Tetragonal K2CdSiS4 from first principles

This crystal was derived from Ag2CdSiS4 (I-42m; itself a constructed crystal) by replacing Ag by K.

VASP relaxed the cell in PBEsol, with PBE PAW potentials (Si, S, K_sv, Cd), a 520 eV cutoff, Gaussian smearing of 0.02 eV. That geometry also served for the hybrid HSE06 (Quantum ESPRESSO). A copy was also relaxed with the machine-learned potential PET-MAD-S 1.6.

Computing times, on virtual CPUs of a shared Intel Xeon server
Method | k-points | One run
PBEsol (VASP) | 6×6×6 | not given
r2SCAN (GPAW) | 6×6×6 | 5 min on 8 CPUs
MN15-L (VASP) | 6×6×6 | not given
LC-ωPBE (VASP) | 3×3×3 | not given
HSE06 (Quantum ESPRESSO) | 3×3×3 | not given
PET-MAD-S 1.6 | n/a | under 1 s on 1 CPU
One run is the wall time to compute the 8-atom cell from scratch, at fixed geometry with those k-points, plus any analysis of its bands, orbitals and charges, which differs between methods.

The cell's proportions changed by 27% as it relaxed. A machine-learned potential finds that this structure, once disturbed, distorts and gains at least 69 meV per atom. The HSE06 k-mesh misses a band edge, which was reached by a step of 0.24 eV along the PBEsol bands. The formation energy's elemental references include the S8 molecule.

Band gap (eV): PBEsol gives 1.49, HSE06 gives 2.55
Formation energy (eV/atom): PBEsol gives −0.875, PET-MAD-S 1.6 gives −1.065
Volume per atom (Å³): PBEsol gives 27.41, PET-MAD-S 1.6 gives 27.97
Mean static permittivity: PBEsol gives 7.2

In PBEsol the gap is indirect; the valence edge is mainly S p; the conduction edge is mainly S s and Cd s. LC-ωPBE typically makes a semiconductor's gap 4.5 eV too wide. The hybrid LC-ωPBE in the program VASP disagrees on the band gap, giving 7.76 eV.

At 0 K, PBEsol finds it unstable against strain.

The crystal is tetragonal (I-42m). Its primitive cell in POSCAR format:
K2CdSiS4
1.0
-2.7614 2.7614 7.1881
2.7614 -2.7614 7.1881
2.7614 2.7614 -7.1881
Si S K Cd
1 4 2 1
Direct
0.5 0.5 0
0.1924 0.6251 0
0.3749 0.3749 0.5673
0.6251 0.1924 0
0.8076 0.8076 0.4327
0.25 0.75 0.5
0.75 0.25 0.5
0 0 0